Relaxed structures from a DFT study of an O vacancy holding one H in amorphous In-Zn oxide (In:Zn = 5:1)

They can include metastable forms and reference structures, such as a clean host or a free molecule. Learned potentials proposed many of the starting structures, and made any amorphous part.

A periodic cell (HIn60O101Zn12, charge +1), relaxed in r2SCAN:
174
Lattice="13.2983 0 0 0 13.2983 0 0 0 13.2983" pbc="T T T"
O 5.934 11.206 0.049
In 12.521 5.323 0.271
In 0.739 11.706 0.332
Zn 6.28 13.128 0.271
O 11.052 6.886 0.376
In 7.937 10.434 0.376
In 6.831 5.417 0.469
In 4.296 7.513 0.467
O 0.766 0.612 0.566
O 0.472 3.674 0.55
O 8.59 8.366 0.555
In 10.956 9.011 0.746
O 3.246 2.689 0.819
O 2.925 12.152 0.804
O 0.632 6.785 0.926
O 13.012 9.852 0.938
In 10.117 13.045 0.888
O 2.961 8.955 1.079
O 10.063 10.919 1.183
O 3.372 5.564 1.414
Zn 10.094 3.891 1.62
O 11.547 1.186 1.69
O 5.987 7.113 1.692
O 6.079 0.935 1.845
In 5.066 2.682 1.943
O 8.722 5.553 1.874
In 1.854 3.769 2.107
O 6.064 4.489 2.262
O 11.666 4.87 2.329
Zn 10.533 6.471 2.471
In 7.871 7.877 2.508
O 0.814 11.804 2.53
O 8.937 2.697 2.565
O 7.635 10.047 2.563
In 0.115 0.528 2.674
In 1.309 7.201 2.774
O 10.219 8.412 2.831
Zn 2.837 11.885 2.769
O 9.266 13.006 2.833
Zn 4.757 5.937 2.873
Zn 13.071 10.23 2.947
In 7.546 1.019 3.24
O 0.851 2.34 3.305
In 9.589 10.796 3.256
O 3.599 3.175 3.451
In 7.774 4.389 3.455
In 10.502 1.468 3.603
O 1.103 5.225 3.555
O 0.052 8.495 3.728
O 3.104 7.368 3.756
O 4.191 10.941 3.826
O 2.975 0.091 3.941
O 12.006 0.081 4.106
O 7.658 6.681 4.237
O 11.489 10.493 4.186
O 6.495 2.668 4.309
In 12.398 4.631 4.327
In 6.477 10.624 4.293
O 6.601 12.749 4.394
O 10.991 6.241 4.614
O 5.764 8.741 4.627
In 3.722 9.11 4.72
In 2.275 1.855 4.77
O 11.333 2.934 4.824
O 4.766 5.531 4.81
In 11.501 8.344 4.776
O 8.825 1.34 4.956
In 2.593 5.525 5.038
O 8.537 10.896 5.096
In 4.609 12.858 5.133
In 4.784 3.44 5.24
O 8.367 4.378 5.392
Zn 6.074 6.996 5.378
In 11.916 12.037 5.619
In 9.14 6.216 5.751
In 8.312 12.892 5.893
O 4.165 1.435 5.977
O 2.661 3.661 6.008
O 9.76 8.251 6.043
O 0.78 1.331 6.196
In 7.615 2.658 6.277
O 13.258 4.762 6.255
O 2.055 6.71 6.542
O 5.368 11.478 6.506
O 10.638 0.144 6.651
In 11.069 2.203 6.715
O 3.28 9.263 6.705
O 0.305 11.558 6.703
O 12.447 8.183 6.772
Zn 9.119 9.988 6.812
O 7.082 0.841 7.193
O 5.674 3.571 7.204
O 10.993 10.797 7.186
In 0.945 3.186 7.313
O 5.663 7.115 7.282
O 9.29 2.9 7.483
In 0.176 6.464 7.457
In 1.251 13.214 7.613
O 8.431 11.736 7.661
In 3.434 7.457 7.842
O 8.941 6.169 7.891
In 12.811 9.947 7.884
In 4.464 1.859 8.006
In 10.436 7.657 8.027
In 4.071 10.662 8.05
O 12.324 2.68 8.239
In 6.569 12.341 8.296
In 10.256 12.375 8.416
O 2.267 1.768 8.476
In 5.822 5.299 8.468
Zn 6.86 8.415 8.493
O 8.718 9.011 8.546
O 2.452 11.878 8.603
O 4.709 13.17 8.626
O 11.859 6.144 8.845
O 6.007 10.241 8.954
O 1.358 7.194 9.077
H 12.985 13.217 9.1
O 0.972 4.202 9.226
O 3.974 5.933 9.316
In 8.936 2.615 9.413
O 3.688 8.884 9.435
O 11.457 8.943 9.357
O 10.058 0.831 9.656
O 7.196 4.09 9.657
O 0.531 10.361 9.653
In 12.146 4.136 9.786
O 6.645 6.926 9.813
O 4.806 2.293 10.038
In 8.518 5.788 9.989
O 10.082 4.155 10.284
In 1.804 8.808 10.342
In 1.701 2.429 10.402
In 9.569 9.569 10.442
O 10.291 11.654 10.368
O 6.873 12.705 10.446
In 1.748 5.694 10.536
In 1.863 11.869 10.601
In 4.676 0.213 10.668
In 11.992 0.305 10.687
O 9.732 7.269 10.827
In 11.86 7.279 10.769
In 4.751 7.362 10.762
O 12.955 2.193 11.115
In 6.068 10.624 11.056
O 4.081 11.518 11.101
O 2.428 0.577 11.223
Zn 12.435 10.291 11.165
In 6.309 2.897 11.278
In 8.83 13.167 11.256
O 8.245 2.101 11.397
O 2.568 4.008 11.443
O 12.89 5.499 11.398
O 0.086 8.434 11.521
O 7.971 10.135 11.599
O 2.655 7.267 11.739
O 13.214 12.093 11.676
O 10.957 9.422 12.021
Zn 9.441 3.634 12.104
O 5.027 8.926 12.168
O 1.916 10.343 12.197
O 8.285 5.27 12.261
O 10.808 0.576 12.395
O 5.143 6.079 12.459
O 4.96 0.87 12.599
Zn 9.3 6.912 12.758
In 3.822 4.45 12.944
O 5.791 3.585 13.126
In 3.9 10.557 13.1
In 12.479 2.098 13.249
O 10.969 3.663 13.21
O 8.24 12.706 13.233
In 2.903 0.816 13.291
In 1.18 8.5 13.255

A periodic cell (HIn60O101Zn12, charge +1), relaxed in HSE06:
174
Lattice="13.2983 0 0 0 13.2983 0 0 0 13.2983" pbc="T T T"
O 5.939 11.171 0.062
In 12.529 5.328 0.278
In 0.742 11.685 0.333
Zn 6.281 13.096 0.288
O 11.064 6.891 0.38
In 7.944 10.413 0.356
In 6.83 5.391 0.459
In 4.33 7.51 0.464
O 0.748 0.589 0.565
O 0.456 3.674 0.58
O 8.599 8.357 0.556
In 10.957 9.013 0.737
O 3.235 2.677 0.795
O 2.902 12.124 0.813
O 0.647 6.786 0.931
O 13.02 9.838 0.927
In 10.104 13.033 0.888
O 2.991 8.941 1.036
O 10.058 10.912 1.194
O 3.397 5.53 1.399
O 11.535 1.171 1.691
Zn 10.118 3.89 1.654
O 6.007 7.067 1.678
O 6.137 0.962 1.832
In 5.056 2.652 1.885
O 8.728 5.538 1.893
In 1.863 3.739 2.113
O 6.108 4.421 2.231
O 11.681 4.89 2.353
Zn 10.539 6.479 2.465
In 7.889 7.853 2.492
O 7.636 10.02 2.537
O 0.793 11.798 2.526
O 8.967 2.696 2.616
In 0.094 0.509 2.664
Zn 4.779 5.842 2.83
In 1.25 7.178 2.799
O 10.219 8.413 2.825
Zn 2.824 11.885 2.787
O 9.253 13.003 2.822
Zn 13.039 10.23 2.942
In 7.553 1.032 3.255
O 0.902 2.278 3.28
In 9.571 10.797 3.256
O 3.635 3.125 3.426
In 7.787 4.376 3.467
In 10.501 1.443 3.625
O 1.106 5.198 3.559
O 0.002 8.487 3.718
O 3.022 7.393 3.788
O 4.188 10.917 3.826
O 2.958 0.042 4.017
O 12.005 0.073 4.109
O 7.67 6.696 4.235
O 11.459 10.506 4.197
In 6.438 10.609 4.196
O 6.52 2.667 4.346
In 12.381 4.645 4.355
O 6.552 12.729 4.359
O 10.988 6.25 4.64
O 5.738 8.75 4.622
In 3.706 9.105 4.728
In 2.282 1.838 4.778
O 11.347 2.924 4.825
O 4.754 5.514 4.764
In 11.482 8.356 4.782
O 8.825 1.279 4.976
In 2.595 5.538 5.031
O 8.481 10.886 5.071
In 4.781 3.424 5.231
In 4.6 12.858 5.176
Zn 6.058 6.997 5.348
O 8.34 4.397 5.413
In 11.912 12.046 5.631
In 9.139 6.227 5.75
In 8.186 12.858 5.867
O 4.161 1.444 5.996
O 2.653 3.665 5.964
O 9.765 8.261 6.047
O 0.807 1.352 6.226
In 7.618 2.648 6.279
O 13.268 4.789 6.261
O 2.085 6.676 6.572
O 5.328 11.519 6.561
O 10.732 0.168 6.694
In 11.091 2.209 6.72
O 3.291 9.257 6.711
O 0.288 11.581 6.727
O 12.458 8.216 6.776
Zn 9.112 10.01 6.802
O 7.018 0.835 7.154
O 5.653 3.582 7.203
O 10.978 10.816 7.194
In 0.963 3.212 7.314
O 5.666 7.108 7.261
In 0.187 6.5 7.446
O 9.288 2.851 7.477
O 8.406 11.775 7.643
In 1.249 13.23 7.629
In 3.45 7.459 7.846
O 8.99 6.19 7.883
In 12.795 9.977 7.893
In 4.469 1.871 8.027
In 10.447 7.693 8.017
In 4.053 10.656 8.061
O 12.325 2.74 8.228
In 6.547 12.359 8.325
In 5.826 5.318 8.44
In 10.229 12.406 8.402
O 2.274 1.799 8.495
Zn 6.859 8.443 8.508
O 8.723 9.03 8.545
O 2.459 11.901 8.608
O 4.715 13.213 8.684
O 11.879 6.181 8.835
O 5.99 10.259 8.967
O 1.359 7.184 9.082
H 13 13.226 9.127
O 0.971 4.204 9.238
O 4.003 5.946 9.309
In 9.006 2.639 9.416
O 3.679 8.879 9.431
O 11.454 8.959 9.36
O 7.236 4.14 9.609
O 0.552 10.349 9.643
O 10.084 0.843 9.673
In 12.155 4.191 9.752
O 6.647 6.937 9.798
In 8.531 5.827 9.958
O 4.861 2.305 10.059
O 10.106 4.191 10.275
In 1.802 8.796 10.335
O 10.228 11.667 10.339
In 1.68 2.429 10.412
In 9.57 9.591 10.44
In 1.732 5.695 10.54
O 6.886 12.704 10.461
In 1.874 11.869 10.601
In 4.688 0.241 10.713
In 12.001 0.303 10.711
O 9.748 7.27 10.824
In 11.867 7.292 10.755
In 4.751 7.358 10.759
O 12.963 2.169 11.148
In 6.066 10.631 11.063
O 4.092 11.529 11.114
O 2.419 0.58 11.224
In 6.369 3 11.213
Zn 12.462 10.276 11.177
In 8.837 13.185 11.253
O 8.262 2.14 11.363
O 2.553 4.013 11.438
O 12.878 5.511 11.398
O 0.089 8.427 11.527
O 7.949 10.081 11.595
O 2.643 7.26 11.717
O 13.223 12.081 11.677
O 10.951 9.441 12.02
Zn 9.47 3.672 12.095
O 5.022 8.917 12.153
O 1.918 10.338 12.184
O 8.277 5.276 12.261
O 10.799 0.548 12.4
O 5.135 6.075 12.453
O 4.898 0.792 12.668
Zn 9.312 6.915 12.748
In 3.818 4.44 12.923
O 5.78 3.582 13.068
In 3.899 10.554 13.086
O 10.972 3.66 13.234
In 1.203 8.485 13.248
O 8.247 12.684 13.214
In 2.865 0.79 13.295
In 12.479 2.1 13.266

A periodic cell (HIn60O101Zn12, charge -1), relaxed in r2SCAN:
174
Lattice="13.2983 0 0 0 13.2983 0 0 0 13.2983" pbc="T T T"
O 8.181 12.613 0.018
In 3.027 0.817 0.052
O 5.879 11.176 0.123
In 12.518 5.325 0.236
In 0.757 11.714 0.336
Zn 6.274 13.088 0.321
O 11.058 6.874 0.361
In 7.883 10.403 0.415
O 0.542 3.73 0.514
In 6.822 5.47 0.47
In 4.252 7.52 0.488
O 0.861 0.629 0.593
O 8.65 8.389 0.601
O 3.277 2.71 0.816
In 10.931 9.008 0.76
O 2.976 12.162 0.837
O 0.614 6.792 0.911
O 12.988 9.847 0.941
In 10.098 13.038 0.914
O 2.884 8.938 1.106
O 10.07 10.913 1.227
O 3.382 5.564 1.418
O 11.53 1.366 1.645
Zn 10.551 3.336 1.63
O 5.959 7.165 1.696
O 6.05 0.953 1.871
In 5.112 2.75 1.921
O 8.625 5.782 1.903
In 1.887 3.808 2.111
O 6.12 4.536 2.281
O 11.673 4.78 2.325
Zn 10.514 6.373 2.411
O 8.989 2.677 2.53
In 7.894 7.831 2.543
O 0.801 11.829 2.507
In 0.12 0.607 2.617
O 7.63 10.005 2.62
In 1.326 7.255 2.737
O 10.266 8.373 2.849
Zn 2.807 11.874 2.787
Zn 4.801 5.975 2.88
Zn 13.055 10.261 2.936
O 9.291 13.019 2.866
In 7.551 1.045 3.233
O 0.873 2.392 3.313
In 9.585 10.762 3.277
O 3.632 3.188 3.42
In 7.901 4.402 3.386
O 1.101 5.276 3.535
In 10.514 1.401 3.694
O 3.113 7.4 3.741
O 0.101 8.541 3.741
O 4.174 10.94 3.83
O 12.045 0.039 4.035
O 2.93 0.075 3.968
O 11.495 10.506 4.186
O 6.561 2.745 4.293
In 12.428 4.617 4.337
O 7.651 6.673 4.327
In 6.481 10.61 4.367
O 6.625 12.765 4.373
O 11.052 6.237 4.601
O 5.74 8.733 4.673
In 2.301 1.872 4.776
O 4.767 5.565 4.801
In 11.525 8.348 4.752
In 3.707 9.123 4.754
O 11.404 2.888 4.852
O 8.802 1.351 4.976
In 2.599 5.577 5.006
O 8.533 10.908 5.111
In 4.619 12.847 5.091
In 4.808 3.478 5.202
O 8.635 4.309 5.282
Zn 6.073 6.996 5.424
In 11.916 12.063 5.622
In 9.187 6.204 5.748
O 4.263 1.459 5.874
O 2.684 3.713 5.929
In 8.274 12.92 5.912
O 9.781 8.245 6.025
O 0.796 1.407 6.213
In 7.656 2.734 6.255
O 0.009 4.825 6.267
O 5.438 11.453 6.435
O 2.097 6.781 6.51
O 10.62 0.162 6.623
O 3.301 9.306 6.743
In 11.049 2.206 6.759
O 12.478 8.281 6.754
Zn 9.126 10.012 6.81
O 0.276 11.682 6.77
O 5.766 3.633 7.14
O 10.962 10.791 7.121
O 6.968 0.929 7.237
In 1.017 3.242 7.302
O 5.637 7.091 7.317
In 0.207 6.583 7.4
O 9.27 2.91 7.53
O 8.481 11.809 7.64
In 1.302 0.03 7.672
In 4.781 1.741 7.903
O 8.953 6.158 7.889
In 3.451 7.482 7.862
In 12.773 10.047 7.909
In 10.404 7.708 8.017
In 4.096 10.736 8.062
O 12.313 2.774 8.231
O 2.618 1.93 8.253
In 6.654 12.283 8.361
In 5.799 5.261 8.521
Zn 6.823 8.384 8.473
O 8.664 8.998 8.498
In 10.348 12.373 8.488
O 2.447 11.869 8.596
O 4.751 13.025 8.593
O 11.873 6.25 8.787
O 6.022 10.219 8.941
O 1.382 7.201 9.072
O 0.965 4.108 9.278
O 3.948 5.909 9.328
H 12.052 12.399 9.265
O 11.402 8.997 9.355
In 8.901 2.606 9.469
O 3.716 8.874 9.463
O 0.617 0.615 9.627
In 12.086 4.308 9.637
O 10.057 0.873 9.689
O 7.166 4.06 9.718
O 0.512 10.377 9.675
O 6.62 6.909 9.827
O 4.918 2.176 9.975
In 8.486 5.769 9.993
In 1.973 2.289 10.197
O 10.065 4.185 10.278
In 1.82 8.857 10.341
O 9.741 11.556 10.315
In 1.752 5.656 10.511
In 9.44 9.521 10.468
In 1.66 12.063 10.532
O 6.841 12.668 10.497
In 4.71 0.124 10.661
In 12.049 0.454 10.725
In 4.723 7.348 10.78
O 9.699 7.259 10.813
In 11.822 7.354 10.782
In 6.038 10.564 11.07
O 4.119 11.46 11.101
Zn 12.407 10.304 11.196
O 2.627 0.569 11.325
O 12.86 5.531 11.336
In 8.797 13.154 11.309
In 6.272 2.734 11.397
O 2.612 3.934 11.377
O 8.258 2.115 11.487
O 0.088 8.458 11.498
O 2.621 7.233 11.73
O 7.804 9.824 11.689
O 13.119 12.076 11.768
O 10.93 9.382 12.004
Zn 9.455 3.678 12.14
O 4.946 8.893 12.212
O 1.891 10.388 12.188
O 8.289 5.293 12.283
O 10.632 0.362 12.353
O 5.123 6.088 12.473
O 5.117 0.936 12.558
Zn 9.286 6.93 12.773
In 3.795 4.463 12.918
In 12.713 2.116 12.992
O 11.071 3.651 13.111
In 3.86 10.558 13.084
O 5.779 3.627 13.165
In 1.141 8.522 13.242

A periodic cell (HIn60O101Zn12, charge -1), relaxed in HSE06:
174
Lattice="13.2983 0 0 0 13.2983 0 0 0 13.2983" pbc="T T T"
In 2.916 0.765 0.061
O 8.204 12.556 0.107
In 12.524 5.327 0.198
O 11.079 6.911 0.234
O 5.834 11.087 0.176
In 0.707 11.668 0.321
Zn 6.258 13.024 0.322
In 6.823 5.419 0.441
In 7.885 10.39 0.416
O 0.534 3.743 0.523
In 4.234 7.449 0.534
O 0.83 0.623 0.613
O 8.677 8.392 0.582
In 10.899 9.043 0.697
O 3.244 2.69 0.805
O 2.833 12.072 0.84
O 0.594 6.771 0.932
O 12.956 9.801 0.911
In 10.135 12.987 0.978
O 2.855 8.851 1.116
O 3.413 5.49 1.405
O 10.085 10.888 1.354
O 11.521 1.347 1.637
O 6.259 1.062 1.75
Zn 10.656 3.269 1.72
O 5.977 7.081 1.679
In 5.09 2.672 1.843
O 8.602 5.737 1.875
In 1.899 3.819 2.107
O 6.168 4.417 2.21
Zn 10.506 6.362 2.236
O 11.673 4.831 2.361
In 7.932 7.79 2.515
O 0.62 11.833 2.475
In 0.072 0.641 2.623
O 7.609 9.947 2.583
O 9.075 2.661 2.675
Zn 4.852 5.821 2.837
In 1.234 7.268 2.769
O 10.287 8.234 2.809
Zn 2.588 11.797 2.783
Zn 12.886 10.258 2.9
O 9.287 13.027 2.883
In 7.572 1.056 3.255
O 0.866 2.416 3.293
O 3.682 3.128 3.4
In 7.913 4.374 3.39
In 9.466 10.871 3.357
O 1.11 5.275 3.54
O 0.026 8.573 3.745
O 2.77 0.105 3.835
O 2.98 7.428 3.793
O 3.944 10.889 3.84
In 10.434 1.346 3.859
O 12.021 0.053 4.055
O 6.392 12.723 4.065
In 6.339 10.541 4.217
O 11.372 10.515 4.214
O 6.6 2.741 4.326
O 7.665 6.697 4.32
In 12.436 4.656 4.372
O 5.592 8.707 4.602
In 2.301 1.908 4.739
O 4.75 5.544 4.749
In 11.465 8.338 4.729
O 11.124 6.232 4.836
In 3.58 9.093 4.837
O 11.4 2.916 4.851
In 4.439 12.815 4.89
In 2.587 5.62 5.035
O 8.693 1.094 5.102
O 8.287 10.9 5.087
In 4.825 3.445 5.21
O 8.611 4.341 5.3
Zn 6.036 7.003 5.364
In 11.94 12.069 5.631
O 4.225 1.377 5.84
In 9.192 6.232 5.752
O 2.734 3.738 5.895
In 7.472 12.835 5.944
O 9.75 8.312 6.001
O 0.855 1.476 6.219
O 0.172 4.9 6.248
O 5.5 11.571 6.224
In 7.717 2.726 6.258
O 2.184 6.92 6.507
Zn 9.1 10.126 6.744
O 0.322 11.661 6.747
O 11.075 0.266 6.813
In 11.172 2.282 6.779
O 12.466 8.341 6.775
O 3.458 9.428 6.842
O 5.755 3.658 7.121
O 10.952 10.852 7.137
O 6.864 1.093 7.259
In 1.127 3.287 7.3
O 5.672 7.112 7.293
In 0.26 6.671 7.363
O 9.347 2.881 7.525
O 8.482 11.997 7.492
In 1.294 0.044 7.628
In 4.872 1.583 7.892
O 9.015 6.25 7.884
In 3.525 7.572 7.898
In 12.774 10.1 7.919
In 10.436 7.824 7.963
In 4.321 10.96 7.99
O 12.4 2.911 8.217
O 2.716 1.904 8.255
In 10.348 12.485 8.442
In 5.805 5.273 8.451
Zn 6.874 8.368 8.488
O 8.682 9.085 8.472
O 2.622 12.048 8.542
O 11.91 6.311 8.743
O 5.155 12.862 8.713
O 6.084 10.202 9.049
In 7.124 12.073 8.971
O 1.404 7.202 9.074
O 1.057 4.099 9.267
O 3.981 5.901 9.311
O 11.402 9.074 9.374
In 9.064 2.638 9.471
O 0.585 0.578 9.554
O 7.247 4.104 9.633
In 12.161 4.382 9.609
O 3.786 8.809 9.568
O 0.646 10.37 9.609
H 11.844 12.121 9.575
O 10.169 0.896 9.773
O 6.637 6.889 9.813
In 8.534 5.824 9.937
O 5.023 2.084 9.978
O 9.124 11.672 10.012
In 1.992 2.258 10.155
O 10.131 4.263 10.266
In 1.859 8.83 10.375
In 1.851 5.632 10.455
In 9.423 9.612 10.454
In 1.751 12.05 10.46
In 11.855 7.327 10.685
In 4.726 0.115 10.756
In 12.125 0.449 10.795
In 4.738 7.294 10.802
O 9.741 7.328 10.783
O 6.794 12.743 10.914
Zn 12.458 10.316 11.137
In 6.386 2.901 11.222
In 5.912 10.44 11.221
O 4.052 11.447 11.158
O 2.599 0.576 11.29
O 2.645 3.895 11.347
O 12.882 5.527 11.303
In 8.821 13.229 11.438
O 8.328 2.176 11.45
O 0.017 8.478 11.479
O 2.579 7.179 11.738
O 7.765 9.796 11.692
O 13.255 12.066 11.727
O 10.83 9.733 12.005
Zn 9.513 3.773 12.135
O 8.279 5.327 12.238
O 1.881 10.254 12.194
O 4.894 8.827 12.272
O 10.675 0.108 12.372
O 5.102 6.051 12.48
O 4.911 0.771 12.732
Zn 9.272 6.971 12.702
In 3.808 4.394 12.893
In 12.748 2.136 12.99
O 5.793 3.584 13.037
O 11.075 3.661 13.169
In 1.114 8.462 13.219
In 3.786 10.497 13.155

A periodic cell (HIn60O101Zn12, charge +1), relaxed in r2SCAN:
174
Lattice="13.2983 0 0 0 13.2983 0 0 0 13.2983" pbc="T T T"
O 5.914 11.223 0.068
Zn 6.273 13.146 0.247
In 12.528 5.335 0.288
O 11.07 6.905 0.37
In 7.922 10.437 0.402
In 0.759 11.708 0.354
O 0.779 0.623 0.537
O 0.478 3.679 0.523
In 6.829 5.441 0.454
In 4.303 7.535 0.485
O 8.606 8.377 0.598
O 3.244 2.708 0.779
In 10.956 9.022 0.767
O 2.968 12.197 0.82
In 10.122 13.04 0.851
O 0.653 6.781 0.952
O 13.013 9.848 0.969
O 2.957 8.955 1.12
O 10.07 10.93 1.189
O 3.377 5.554 1.426
Zn 10.105 3.924 1.607
O 11.566 1.177 1.654
O 6 7.129 1.699
O 6.075 0.952 1.834
In 5.086 2.72 1.865
O 8.756 5.594 1.865
In 1.862 3.794 2.082
O 6.104 4.504 2.257
O 11.678 4.889 2.334
O 8.947 2.692 2.517
Zn 10.561 6.499 2.49
In 7.877 7.894 2.546
O 0.854 11.815 2.535
In 0.127 0.538 2.649
O 7.652 10.069 2.599
In 1.311 7.226 2.798
Zn 2.874 11.907 2.781
O 9.264 13.034 2.812
Zn 4.792 5.941 2.864
O 10.234 8.429 2.862
Zn 13.089 10.254 2.965
In 7.559 1.054 3.23
O 0.904 2.336 3.256
In 9.614 10.818 3.265
O 3.652 3.155 3.418
In 7.826 4.428 3.427
In 10.518 1.465 3.523
O 1.119 5.235 3.576
O 3.123 7.378 3.762
O 0.094 8.532 3.772
O 4.251 10.959 3.815
O 2.975 0.048 4.035
O 12.007 0.066 4.069
O 11.511 10.512 4.203
O 6.584 2.733 4.33
In 12.424 4.656 4.336
O 7.668 6.648 4.265
In 6.524 10.646 4.361
O 6.658 12.813 4.438
O 11.062 6.281 4.629
O 5.815 8.733 4.597
In 2.319 1.874 4.726
O 11.431 2.897 4.724
In 3.776 9.124 4.69
O 4.799 5.541 4.795
In 11.538 8.374 4.813
O 8.894 1.376 4.983
In 2.645 5.56 5.021
O 8.58 10.935 5.117
In 4.815 3.449 5.21
O 8.717 4.331 5.249
In 4.652 12.85 5.151
Zn 6.089 7.007 5.404
In 11.945 12.069 5.626
In 9.187 6.235 5.755
In 8.352 12.941 5.916
O 4.257 1.452 5.99
O 2.699 3.676 5.957
O 0.829 1.345 6.133
O 9.783 8.263 6.065
In 7.722 2.78 6.219
O 13.166 4.668 6.338
O 5.471 11.413 6.454
In 10.943 2.231 6.561
O 2.027 6.64 6.572
O 10.664 0.167 6.66
O 3.314 9.245 6.677
O 0.314 11.592 6.743
O 12.466 8.171 6.808
Zn 9.169 10.02 6.826
O 5.841 3.666 7.11
O 11.022 10.817 7.186
O 7.081 0.971 7.285
In 1.047 3.174 7.288
O 5.655 7.112 7.294
O 9.32 3.017 7.509
In 0.142 6.415 7.494
In 1.406 13.206 7.512
O 8.509 11.807 7.659
In 3.413 7.447 7.835
In 5.102 1.726 7.883
O 8.889 6.187 7.895
In 12.817 9.946 7.902
In 4.106 10.638 8.031
In 10.41 7.661 8.07
O 12.217 2.618 8.214
In 6.652 12.211 8.348
O 2.017 1.685 8.527
In 5.826 5.301 8.498
Zn 6.879 8.373 8.485
O 8.708 9.038 8.54
In 10.363 12.403 8.473
O 4.767 13.044 8.534
O 2.483 11.836 8.596
H 12.295 1.77 8.688
O 11.819 6.144 8.891
O 6.018 10.194 8.969
O 1.349 7.197 9.076
O 0.874 4.214 9.192
O 3.961 5.923 9.311
In 8.823 2.623 9.415
O 3.69 8.867 9.427
O 11.443 8.964 9.378
O 9.838 0.835 9.627
O 7.151 4.062 9.709
O 0.544 10.346 9.665
O 6.635 6.914 9.831
O 4.898 2.199 9.896
In 12.112 4.186 9.905
In 8.499 5.764 10.021
O 10.043 4.128 10.294
In 1.644 2.405 10.415
In 1.816 8.793 10.359
O 10.121 11.633 10.412
In 1.752 5.681 10.498
In 9.525 9.568 10.47
O 6.819 12.656 10.467
In 4.611 0.169 10.579
In 1.846 11.851 10.596
In 12 0.206 10.667
O 9.702 7.271 10.828
In 11.831 7.323 10.826
In 4.74 7.362 10.764
O 12.893 2.257 11.068
In 6.04 10.601 11.087
O 4.059 11.506 11.106
O 2.441 0.564 11.22
Zn 12.443 10.267 11.187
In 8.776 13.181 11.25
In 6.227 2.733 11.367
O 2.606 3.987 11.368
O 12.901 5.543 11.427
O 8.204 2.099 11.483
O 0.101 8.441 11.541
O 7.905 10.022 11.647
O 2.655 7.234 11.737
O 13.228 12.043 11.717
O 10.959 9.381 12.024
Zn 9.403 3.6 12.126
O 4.99 8.929 12.184
O 1.932 10.331 12.229
O 8.296 5.285 12.28
O 10.833 0.585 12.375
O 5.024 0.938 12.489
O 5.137 6.104 12.472
Zn 9.299 6.926 12.783
In 3.784 4.498 12.917
O 5.747 3.622 13.136
In 3.892 10.566 13.13
In 12.462 2.101 13.212
O 10.966 3.684 13.194
O 8.229 12.688 13.233
In 2.918 0.835 13.269
In 1.178 8.505 13.282
